Relaxed crystal structures

GaAl7N8 (Cm), relaxed in HSE06:
{"group": "Cm", "cell": {"a": 9.999, "b": 6.229, "c": 7.356, "beta": 132.83}, "sites": [["Ga", "2a", 0, 0, 0], ["Al", "2a", 0.0855, 0, 0.6667], ["Al", "2a", 0.5013, 0, 0.0007], ["Al", "2a", 0.5826, 0, 0.666], ["Al", "4b", 0.2511, 0.2504, 0.5007], ["Al", "4b", 0.3348, 0.2495, 0.1681], ["N", "2a", 0.3107, 0, 0.0008], ["N", "2a", 0.3926, 0, 0.6667], ["N", "2a", 0.8051, 0, 1], ["N", "2a", 0.8927, 0, 0.6605], ["N", "4b", 0.0611, 0.2506, 0.5008], ["N", "4b", 0.1468, 0.2546, 0.1709]]}
